Relaxed surfaces of SbRu15Ti16 (Fm-3m)

Miller indices refer to the conventional cell with roughly a = 12.3 Å. A slab's termination, or an adsorbate's site, needn't be the most stable one. Unless it was free, the lattice is the bulk crystal's, which may come from another functional.

A (111) slab (30 Ru, 2 Sb and 32 Ti atoms), relaxed in r2SCAN with the first 24 atoms held:
64
Lattice="8.7204 0 0 -4.3602 7.5521 0 0 0 28.0283" pbc="T T F"
Ti 0 5.035 11.7
Ti 2.198 1.269 11.793
Ti 6.522 1.269 11.793
Ti 4.36 5.014 11.793
Ru 0 0 12.69
Ru -2.179 3.777 12.691
Ru 2.179 3.777 12.691
Ru 0 7.551 12.691
Ti 0 2.423 13.547
Ti -2.261 6.34 13.547
Ti 2.261 6.34 13.547
Ti 4.36 2.517 13.558
Ru 2.18 1.259 14.47
Ru 6.54 1.259 14.47
Sb 0 5.035 14.47
Ru 4.36 5.035 14.47
Ti 0 0 15.382
Ti 4.36 0.094 15.393
Ti 2.261 3.729 15.393
Ti 6.459 3.729 15.393
Ru 0 2.518 16.25
Ru -2.179 6.293 16.25
Ru 2.179 6.293 16.25
Ru 4.36 2.517 16.25
Sb 0 0 7.183
Ru -2.17 3.782 7.636
Ru 2.17 3.782 7.636
Ru 0 7.54 7.636
Ti 4.36 2.517 8.268
Ti 0 2.616 8.326
Ti -2.095 6.244 8.326
Ti 2.095 6.244 8.326
Ru 2.136 1.234 9.165
Ru 6.584 1.234 9.165
Ru 0 5.035 9.185
Ru 4.36 5.085 9.165
Ti 4.36 0.033 9.983
Ti 2.209 3.759 9.983
Ti 6.512 3.759 9.983
Ti 0 0 10.058
Ru 0 2.518 10.917
Ru 4.36 2.517 10.901
Ru -2.179 6.293 10.917
Ru 2.179 6.293 10.917
Ti 2.167 1.251 17.182
Ti 6.553 1.251 17.182
Ti 4.36 5.05 17.182
Ti 0 5.035 17.273
Ru 0 0 18.024
Ru 4.36 0.01 18.042
Ru 2.189 3.771 18.042
Ru 6.531 3.771 18.042
Ti 0 2.515 19.019
Ti 4.36 2.517 18.997
Ti -2.182 6.295 19.019
Ti 2.182 6.295 19.019
Ru 2.178 1.257 19.695
Ru 6.543 1.257 19.695
Ru 0 5.035 19.713
Ru 4.36 5.037 19.695
Ti 0 0 20.536
Ti 4.36 0.021 20.532
Ti 2.198 3.766 20.532
Ti 6.522 3.766 20.532

A (111) slab (30 Ru, 2 Sb and 32 Ti atoms), relaxed in r2SCAN with the first 28 atoms held:
64
Lattice="8.7204 0 0 -4.3602 7.5521 0 0 0 28.9404" pbc="T T F"
Ti 0 5.035 11.7
Ti 2.198 1.269 11.793
Ti 6.522 1.269 11.793
Ti 4.36 5.014 11.793
Ru 0 0 12.69
Ru -2.179 3.777 12.691
Ru 2.179 3.777 12.691
Ru 0 7.551 12.691
Ti 0 2.423 13.547
Ti -2.261 6.34 13.547
Ti 2.261 6.34 13.547
Ti 4.36 2.517 13.558
Ru 2.18 1.259 14.47
Ru 6.54 1.259 14.47
Sb 0 5.035 14.47
Ru 4.36 5.035 14.47
Ti 0 0 15.382
Ti 4.36 0.094 15.393
Ti 2.261 3.729 15.393
Ti 6.459 3.729 15.393
Ru 0 2.518 16.25
Ru -2.179 6.293 16.25
Ru 2.179 6.293 16.25
Ru 4.36 2.517 16.25
Ti 2.162 1.248 17.148
Ti 6.558 1.248 17.148
Ti 4.36 5.056 17.148
Ti 0 5.035 17.24
Sb 8.69 0.018 7.267
Ru 2.199 3.765 7.723
Ti 4.399 2.495 8.306
Ti -0.011 2.662 8.352
Ti -2.074 6.232 8.374
Ti 2.049 6.23 8.352
Ru 2.171 1.208 9.163
Ru 6.527 1.266 9.201
Ru -0.047 5.062 9.239
Ru 4.399 5.068 9.163
Ti 4.358 0.031 9.915
Ti 6.512 3.763 9.915
Ti 2.207 3.761 10.015
Ti 8.714 0.004 10.108
Ru 0.005 2.515 10.903
Ru 4.368 2.513 10.883
Ru -2.185 6.296 10.909
Ru 2.185 6.29 10.903
Ru 4.361 0.009 18.021
Ru 8.718 0.002 18
Ru 2.189 3.771 18.016
Ru 6.533 3.771 18.021
Ti 0.003 2.511 18.938
Ti 2.188 6.294 18.938
Ti 4.362 2.516 19.006
Ti -2.178 6.292 19.038
Ru 2.231 1.224 19.703
Ru 6.485 1.29 19.742
Ru 4.416 5.008 19.703
Ru -0.06 5.07 19.751
Ti 4.313 0.051 20.594
Ti 2.214 3.756 20.602
Ti 6.472 3.791 20.594
Ti -4.342 7.541 20.607
Ru 0.033 2.522 21.206
Ru 2.193 6.262 21.206

A (110) slab (45 Ru, 3 Sb and 48 Ti atoms), relaxed in r2SCAN with the first 32 atoms held:
96
Lattice="8.7204 0 0 0 12.3325 0 0 0 25.6818" pbc="T T F"
Ti 4.36 4.567 11.71
Ti 4.36 7.765 11.71
Ru 2.179 0 11.791
Ru 6.541 0 11.791
Ti 4.36 1.529 11.81
Ru 2.18 3.083 11.792
Ru 6.54 3.083 11.792
Ti 0 4.637 11.774
Ru 2.181 6.166 11.792
Ru 6.539 6.166 11.792
Ti 0 7.695 11.774
Ru 2.18 9.249 11.792
Ru 6.54 9.249 11.792
Ti 4.36 10.804 11.81
Ti 0 1.599 11.873
Ti 0 10.733 11.873
Ru 0 0 13.972
Ru 4.36 0 13.972
Ti 2.198 1.529 13.972
Ti 6.522 1.529 13.972
Ru 0 3.083 13.972
Ru 4.36 3.084 13.972
Ti 2.099 4.567 13.972
Ti 6.622 4.567 13.972
Ru 0 6.166 13.972
Sb 4.36 6.166 13.972
Ti 2.099 7.765 13.972
Ti 6.622 7.765 13.972
Ru 0 9.249 13.972
Ru 4.36 9.248 13.972
Ti 2.198 10.804 13.972
Ti 6.522 10.804 13.972
Ti 0 1.638 7.295
Ti 0 10.695 7.295
Ti 4.36 1.522 7.385
Ti 0 4.64 7.408
Ti 4.36 4.628 7.41
Ti 0 7.693 7.408
Ti 4.36 7.704 7.41
Ti 4.36 10.81 7.385
Ru 2.166 0 7.649
Ru 6.555 0 7.649
Ru 2.172 3.101 7.587
Ru 6.548 3.101 7.587
Ru 2.177 6.166 7.594
Ru 6.543 6.166 7.594
Ru 2.172 9.231 7.587
Ru 6.548 9.231 7.587
Sb 0 0 9.559
Ru 4.36 0 9.641
Ti 2.255 1.606 9.58
Ti 6.466 1.606 9.58
Ru 0 3.093 9.63
Ru 4.36 3.087 9.617
Ti 2.171 4.639 9.561
Ti 6.55 4.639 9.561
Ru 0 6.166 9.643
Ru 4.36 6.166 9.612
Ti 2.171 7.694 9.561
Ti 6.55 7.694 9.561
Ru 0 9.24 9.63
Ru 4.36 9.246 9.617
Ti 2.255 10.727 9.58
Ti 6.466 10.727 9.58
Ru 2.168 0 16.134
Ru 6.552 0 16.134
Ti 4.36 1.541 16.15
Ru 2.176 3.073 16.137
Ru 6.544 3.073 16.137
Ru 2.194 6.166 16.125
Ru 6.527 6.166 16.125
Ru 2.176 9.259 16.137
Ru 6.544 9.259 16.137
Ti 4.36 10.791 16.15
Ti 0 1.521 16.196
Ti 0 4.617 16.203
Ti 0 7.716 16.203
Ti 0 10.811 16.196
Ti 4.36 4.574 16.265
Ti 4.36 7.758 16.265
Ru 4.36 0 18.131
Ru 0 6.166 18.144
Ru 0 3.017 18.193
Ru 4.36 3.097 18.179
Ru 4.36 6.166 18.189
Ru 4.36 9.236 18.179
Ru 0 9.315 18.193
Ti 2.274 1.568 18.296
Ti 6.447 1.568 18.296
Ti 2.274 10.765 18.296
Ti 6.447 10.765 18.296
Ti 2.155 4.631 18.365
Ti 6.566 4.631 18.365
Ti 2.155 7.701 18.365
Ti 6.566 7.701 18.365
Sb 0 0 18.985

A (331) slab (60 Ru, 4 Sb and 64 Ti atoms), relaxed in r2SCAN with the first 56 atoms held:
128
Lattice="8.7204 0 0 4.3602 19.0057 0 0 0 27.0576" pbc="T T F"
Ti 2.198 2.488 11.243
Ti 6.522 2.488 11.243
Ti 8.72 11.929 11.174
Ti 4.36 12.012 11.22
Ru 4.36 1 11.594
Ru 8.72 1 11.594
Ru 6.54 10.503 11.594
Ru 10.901 10.503 11.594
Ti 6.558 18.518 11.945
Ti 10.882 18.518 11.945
Ti 8.72 8.994 11.968
Ti 4.36 9.077 12.014
Ru 2.181 7.502 12.3
Ru 6.539 7.502 12.3
Ru 4.36 17.005 12.301
Ru 8.72 17.004 12.302
Ti 6.459 15.561 12.642
Ti 10.982 15.561 12.642
Ti 4.36 5.964 12.747
Ti 8.72 6.018 12.669
Ru 2.18 4.501 13.009
Ru 6.54 4.501 13.009
Ru 4.36 14.004 13.009
Sb 8.72 14.004 13.009
Ti 4.36 2.984 13.348
Ti 8.72 3.038 13.27
Ti 6.459 12.448 13.375
Ti 10.982 12.448 13.375
Ru 2.179 1.501 13.717
Ru 6.541 1.501 13.717
Ru 4.36 11.003 13.716
Ru 8.72 11.004 13.716
Ti 4.36 0.008 14.049
Ti 4.36 18.931 14.004
Ti 6.558 9.49 14.072
Ti 10.882 9.49 14.072
Ru 4.36 8.002 14.423
Ru 8.72 8.002 14.423
Ru 6.54 17.505 14.423
Ru 10.901 17.505 14.423
Ti 2.162 6.514 14.774
Ti 6.558 6.514 14.774
Ti 4.36 15.997 14.797
Ti 8.72 16.079 14.843
Ru 4.36 5.001 15.13
Ru 8.72 5 15.131
Ru 6.541 14.504 15.13
Ru 10.9 14.504 15.13
Ti 2.261 3.557 15.471
Ti 6.459 3.557 15.471
Ti 4.36 13.02 15.499
Ti 8.72 12.967 15.577
Ru 4.36 2.001 15.838
Sb 8.72 2.001 15.838
Ru 6.54 11.503 15.838
Ru 10.901 11.503 15.838
Sb 4.36 18.969 7.227
Ru 8.72 18.972 7.677
Ti 6.68 17.384 7.829
Ti 10.761 17.384 7.829
Ru 8.72 15.928 8.221
Ru 4.36 16.06 8.222
Ti 6.508 14.441 8.378
Ti 10.933 14.441 8.378
Ru 8.72 13.009 8.917
Ru 2.155 3.343 9.039
Ru 6.566 3.343 9.039
Ru 4.36 13.02 8.952
Ti 6.515 11.481 9.101
Ti 10.926 11.481 9.101
Ti 4.36 1.986 9.182
Ti 8.72 2.041 9.241
Ru 2.139 0.432 9.506
Ru 6.581 0.432 9.506
Ru 4.36 9.993 9.645
Ru 8.72 10.048 9.621
Sb 4.36 6.951 9.672
Ti 8.72 18.008 9.834
Ti 2.072 8.535 9.875
Ti 6.648 8.535 9.875
Ti 4.36 17.949 9.873
Ru 6.546 16.484 10.203
Ru 10.895 16.484 10.203
Ru 8.72 7.009 10.368
Ti 8.72 15.001 10.431
Ti 4.36 14.968 10.495
Ti 2.132 5.47 10.559
Ti 6.588 5.47 10.559
Ru 8.72 4.029 10.946
Ru 6.553 13.505 10.923
Ru 10.887 13.505 10.923
Ru 4.36 4.011 10.958
Ti 2.257 0.458 16.234
Ti 6.463 0.458 16.234
Ti 4.36 9.97 16.24
Ti 8.72 9.967 16.27
Ru 2.178 8.572 16.476
Ru 6.542 8.572 16.476
Ru 4.36 18.021 16.513
Ru 8.72 18.02 16.533
Ti 4.36 7.06 16.916
Ti 8.72 7.075 16.947
Ti 6.529 16.514 16.938
Ti 10.912 16.514 16.938
Ru 2.178 5.537 17.067
Ru 6.543 5.537 17.067
Ru 4.36 15.035 17.217
Ru 8.72 15.045 17.246
Ti 4.36 4.041 17.636
Ru 2.158 2.484 17.734
Ru 6.562 2.484 17.734
Ti 8.72 4.157 17.66
Ti 6.538 13.49 17.66
Ti 10.903 13.49 17.66
Ru 4.36 12.064 17.817
Ru 8.72 12.055 17.837
Ti 6.524 10.552 18.144
Ti 10.917 10.552 18.144
Ti 4.36 1.069 18.344
Ti 8.72 0.981 18.445
Ru 6.534 18.481 18.515
Ru 10.907 18.481 18.515
Ti 4.36 17.046 19.023
Ti 8.72 17.071 19.019
Ru 6.532 15.462 19.175
Ru 10.909 15.462 19.175
Ti 4.36 14.04 19.525
Ti 8.72 14.064 19.527

A (311) slab (45 Ru, 3 Sb and 48 Ti atoms), relaxed in r2SCAN with the first 36 atoms held:
96
Lattice="8.7204 0 0 -4.3602 14.4611 0 0 0 26.6807" pbc="T T F"
Ru 0 1.314 11.517
Ru 4.36 1.315 11.516
Ru -2.181 8.544 11.515
Ru 2.181 8.544 11.515
Ti 4.36 13.097 11.894
Ti 2.099 5.891 12.033
Ti 6.622 5.891 12.033
Ti 0 13.125 11.984
Ru 2.18 3.287 12.445
Ru 6.54 3.287 12.445
Ru 0 10.517 12.445
Ru 4.36 10.517 12.445
Ti 2.261 0.682 12.858
Ti 6.459 0.682 12.858
Ti 0 7.91 12.906
Ti 4.36 7.937 12.997
Ru 0 5.259 13.375
Ru 4.36 5.259 13.374
Ru -2.181 12.49 13.375
Ru 2.181 12.49 13.375
Ti 0 2.727 13.823
Ti -2.162 9.865 13.828
Ti 2.162 9.865 13.828
Ti 4.36 2.64 13.859
Sb 0 0 14.305
Ru 4.36 0 14.305
Ru -2.18 7.231 14.305
Ru 2.18 7.231 14.305
Ti 2.198 4.596 14.781
Ti 6.522 4.596 14.781
Ti 4.36 11.734 14.787
Ti 0 11.821 14.75
Ru 2.179 1.971 15.234
Ru 6.541 1.971 15.234
Ru 0 9.202 15.235
Ru 4.36 9.203 15.234
Ti 0 10.559 7.601
Ru 0 7.844 8.026
Ru 2.147 0.571 8.054
Ru 6.574 0.571 8.054
Ti -2.265 12.579 8.345
Ti 2.265 12.579 8.345
Ti 0 5.255 8.359
Ru 0 2.77 8.914
Ru -2.083 10.014 8.853
Ru 2.083 10.014 8.853
Ru 4.36 2.664 8.983
Ti 0 0.08 9.143
Ti 4.36 0.058 9.113
Ti -2.029 7.388 9.133
Ti 2.029 7.388 9.133
Ru 0 11.934 9.653
Ru 4.36 11.922 9.665
Ru 2.11 4.727 9.762
Ru 6.61 4.727 9.762
Ti 2.184 2.023 10.041
Ti 6.537 2.023 10.041
Ti 4.36 9.279 9.995
Sb 4.36 6.448 10.237
Ti 0 9.269 10.178
Ru 0 6.623 10.62
Ru -2.167 13.811 10.62
Ru 2.167 13.811 10.62
Ti 0 3.935 11.021
Ti -2.189 11.177 11.035
Ti 2.189 11.177 11.035
Ti 4.36 3.846 11.064
Ti 0 6.471 15.639
Ti 4.36 6.559 15.724
Ti -2.087 13.784 15.735
Ti 2.087 13.784 15.735
Ru 0 3.868 16.126
Ru 4.36 3.944 16.106
Ru -2.162 11.127 16.215
Ru 2.162 11.127 16.215
Ti 4.36 1.356 16.594
Ti -2.224 8.483 16.659
Ti 2.224 8.483 16.659
Ti 0 1.31 16.878
Ru 2.216 5.8 17.027
Ru 6.505 5.8 17.027
Ru 4.36 13.048 17.071
Ru 0 13.051 17.143
Ti 4.36 10.415 17.501
Ti 0 10.463 17.463
Ti 2.09 3.276 17.596
Ti 6.63 3.276 17.596
Ru 4.36 7.899 17.762
Ru 2.299 0.546 17.915
Ru 6.422 0.546 17.915
Sb 0 7.46 18.244
Ti 4.36 5.139 18.362
Ti -2.294 12.623 18.387
Ti 2.294 12.623 18.387
Ru 4.36 2.701 18.608
Ti 4.36 0.096 19.224

A (210) slab (60 Ru, 4 Sb and 64 Ti atoms), relaxed in r2SCAN with the first 48 atoms held:
128
Lattice="12.3325 0 0 -6.1663 13.7882 0 0 0 25.7219" pbc="T T F"
Ru 0 5.515 10.814
Ru 3.084 5.515 10.814
Sb 6.166 5.515 10.814
Ru 9.248 5.515 10.814
Ru -3.083 12.409 10.814
Ru 0 12.409 10.815
Ru 3.083 12.409 10.814
Ru 6.166 12.41 10.813
Ti -1.599 10.315 11.426
Ti 1.599 10.315 11.426
Ti 4.567 3.37 11.529
Ti 7.765 3.37 11.529
Ti -1.529 3.464 11.498
Ti 1.529 3.464 11.498
Ti 4.637 10.347 11.521
Ti 7.695 10.347 11.521
Ru 0 1.379 12.193
Ru 3.083 1.379 12.193
Ru 6.166 1.379 12.193
Ru 9.249 1.379 12.193
Ru -3.083 8.273 12.193
Ru 0 8.274 12.194
Ru 3.083 8.273 12.193
Ru 6.166 8.272 12.192
Ti -1.529 6.199 12.865
Ti 1.529 6.199 12.865
Ti -4.637 13.082 12.888
Ti 4.637 13.082 12.888
Ti -1.599 13.176 12.857
Ti 1.599 13.176 12.857
Ti 4.567 6.23 12.96
Ti 7.765 6.23 12.96
Ru 0 4.136 13.573
Ru 3.083 4.136 13.572
Ru 6.166 4.137 13.571
Ru 9.249 4.136 13.572
Ru -3.082 11.031 13.572
Sb 0 11.031 13.572
Ru 3.082 11.031 13.572
Ru 6.166 11.031 13.572
Ti 1.599 2.043 14.184
Ti 10.733 2.043 14.184
Ti 4.637 2.074 14.278
Ti 7.695 2.074 14.278
Ti -1.599 8.885 14.287
Ti 1.599 8.885 14.287
Ti 4.637 8.979 14.255
Ti 7.695 8.979 14.255
Ti -1.533 8.77 7.503
Ti 1.533 8.77 7.503
Ti 4.626 8.772 7.495
Ti 7.707 8.772 7.495
Ti 4.602 2.014 7.59
Ti 7.731 2.014 7.59
Sb 0 0.308 7.796
Ru 6.166 0.125 8.223
Ru -3.055 6.968 8.214
Ru 0 6.952 8.212
Ru 3.055 6.968 8.214
Ru 3.066 0.005 8.274
Ru 9.266 0.005 8.274
Ru 6.166 7 8.256
Ti 4.536 4.906 8.603
Ti 7.797 4.906 8.603
Ti -1.543 4.8 8.668
Ti 1.543 4.8 8.668
Ti -1.529 11.824 8.662
Ti 1.529 11.824 8.662
Ti -4.586 11.751 8.778
Ti 4.586 11.751 8.778
Ru 3.133 2.841 9.449
Ru 6.166 2.816 9.405
Ru 9.2 2.841 9.449
Ru -3.081 9.705 9.401
Ru 0 9.686 9.384
Ru 3.081 9.705 9.401
Ru 6.166 9.716 9.409
Ru 0 2.831 9.503
Ti 4.622 0.685 10.133
Ti 7.711 0.685 10.133
Ti 1.58 0.765 10.129
Ti 10.752 0.765 10.129
Ti -1.521 7.559 10.147
Ti 1.521 7.559 10.147
Ti 4.555 7.676 10.149
Ti 7.778 7.676 10.149
Ru -3.084 6.898 14.914
Ru 0 6.881 14.878
Ru 3.084 6.898 14.914
Ru 6.166 6.898 14.931
Ru -3.083 13.762 14.91
Ru 0 13.764 14.891
Ru 3.083 13.762 14.91
Ru 6.166 13.768 14.921
Ti -1.558 4.828 15.64
Ti 1.558 4.828 15.64
Ti -4.613 11.699 15.609
Ti 4.613 11.699 15.609
Ti 4.626 4.751 15.724
Ti 7.707 4.751 15.724
Ti -1.575 11.701 15.8
Ti 1.575 11.701 15.8
Ru 0 9.563 16.134
Ru 3.022 2.641 16.216
Ru 6.166 2.62 16.188
Ru 9.311 2.641 16.216
Ru -3.161 9.598 16.294
Ru 3.161 9.598 16.294
Ru 6.166 9.606 16.341
Ti 1.557 0.554 16.973
Ti 10.775 0.554 16.973
Ti 4.647 0.726 17.029
Ti 7.685 0.726 17.029
Ti 4.621 7.471 17.004
Ti 7.711 7.471 17.004
Sb 0 2.891 17.05
Ti -1.53 7.601 17.056
Ti 1.53 7.601 17.056
Ru 3.053 5.635 17.434
Ru 9.279 5.635 17.434
Ru 0 5.716 17.431
Ru 6.166 5.567 17.455
Ru 6.166 12.239 17.543
Ru -3.108 12.471 17.507
Ru 3.108 12.471 17.507
Ru 0 12.676 17.503
Ti -4.599 10.387 18.166
Ti 4.599 10.387 18.166

A (100) slab (60 Ru, 4 Sb and 64 Ti atoms), relaxed in r2SCAN:
128
Lattice="12.3325 0 0 0 12.3325 0 0 0 27.0325" pbc="T T F"
Sb 12.329 0 6.899
Ru 3.037 0 7.6
Ru 6.207 0 7.64
Ru 9.301 0 7.6
Ru 12.303 3.015 7.629
Ru 12.303 9.317 7.629
Ru 3.105 3.125 7.656
Ru 3.105 9.208 7.656
Ti 4.627 1.539 8.805
Ti 1.528 4.578 8.822
Ti 1.528 7.755 8.822
Ti 4.627 10.793 8.805
Ti 1.55 1.534 8.89
Ti 7.717 1.484 8.867
Ti 10.772 1.549 8.865
Ti 4.526 4.566 8.903
Ti 10.901 4.559 8.882
Ti 4.526 7.766 8.903
Ti 10.901 7.773 8.882
Ti 1.55 10.799 8.89
Ti 7.717 10.848 8.867
Ti 10.772 10.784 8.865
Ti 7.706 4.625 9.067
Ti 7.706 7.707 9.067
Ru 12.314 0 10.444
Ru 6.175 3.112 10.396
Ru 9.251 3.096 10.399
Ru 3.096 6.166 10.398
Ru 6.165 6.166 10.378
Ru 9.238 6.166 10.372
Ru 12.313 6.166 10.409
Ru 6.175 9.221 10.396
Ru 9.251 9.237 10.399
Ru 3.089 0 10.466
Ru 6.177 0 10.467
Ru 9.248 0 10.452
Ru 0.001 3.088 10.464
Ru 3.078 3.088 10.466
Ru 0.001 9.245 10.464
Ru 3.078 9.245 10.466
Ti 4.571 1.607 11.907
Ti 7.771 1.606 11.917
Ti 1.603 4.57 11.917
Ti 10.723 4.576 11.917
Ti 1.603 7.763 11.917
Ti 10.723 7.757 11.917
Ti 4.571 10.726 11.907
Ti 7.771 10.727 11.917
Ti 1.531 1.527 11.991
Ti 10.798 1.539 11.98
Ti 4.642 4.646 11.971
Ti 7.691 4.646 11.984
Ti 4.642 7.686 11.971
Ti 7.691 7.686 11.984
Ti 1.531 10.805 11.991
Ti 10.798 10.793 11.98
Ru 3.088 0 13.521
Sb 6.169 0 13.514
Ru 9.242 0 13.513
Ru 12.326 0 13.514
Ru 3.083 3.085 13.517
Ru 6.164 3.076 13.505
Ru 9.25 3.081 13.515
Ru 12.33 3.09 13.528
Sb 0.003 6.166 13.519
Ru 3.075 6.166 13.519
Ru 6.16 6.166 13.518
Ru 9.254 6.166 13.511
Ru 3.083 9.247 13.517
Ru 12.33 9.242 13.528
Ru 6.164 9.257 13.505
Ru 9.25 9.251 13.515
Ti 1.525 1.52 15.048
Ti 7.697 4.639 15.041
Ti 7.697 7.693 15.041
Ti 1.525 10.812 15.048
Ti 10.808 1.52 15.062
Ti 4.557 1.59 15.115
Ti 7.77 1.597 15.116
Ti 1.604 4.561 15.116
Ti 4.631 4.627 15.052
Ti 10.737 4.56 15.126
Ti 4.631 7.705 15.052
Ti 1.604 7.772 15.116
Ti 10.737 7.773 15.126
Ti 4.557 10.742 15.115
Ti 7.77 10.736 15.116
Ti 10.808 10.813 15.062
Ru 6.147 0 16.623
Ru 9.262 0 16.635
Ru 0.008 3.055 16.637
Ru 3.085 3.071 16.634
Ru 6.168 3.079 16.568
Ru 9.244 3.079 16.567
Ru 0.011 6.166 16.565
Ru 3.082 6.166 16.581
Ru 6.148 6.166 16.588
Ru 9.255 6.166 16.566
Ru 0.008 9.278 16.637
Ru 3.085 9.262 16.634
Ru 6.168 9.254 16.568
Ru 9.244 9.254 16.567
Ru 3.072 0 16.661
Ru 12.331 0 16.654
Ti 1.54 1.541 17.965
Ti 1.54 10.792 17.965
Ti 10.692 1.6 18.129
Ti 7.716 4.632 18.143
Ti 7.716 7.7 18.143
Ti 10.692 10.733 18.129
Ti 4.735 1.607 18.15
Ti 7.694 1.589 18.211
Ti 4.606 4.617 18.167
Ti 10.793 4.627 18.227
Ti 1.551 4.682 18.166
Ti 1.551 7.651 18.166
Ti 4.606 7.715 18.167
Ti 10.793 7.705 18.227
Ti 4.735 10.726 18.15
Ti 7.694 10.744 18.211
Ru 9.271 3.041 19.376
Ru 6.137 3.151 19.404
Ru 0.041 6.166 19.392
Ru 3.135 6.166 19.432
Ru 9.204 6.166 19.432
Ru 6.137 9.181 19.404
Ru 9.271 9.291 19.376
Sb 6.163 6.166 20.133
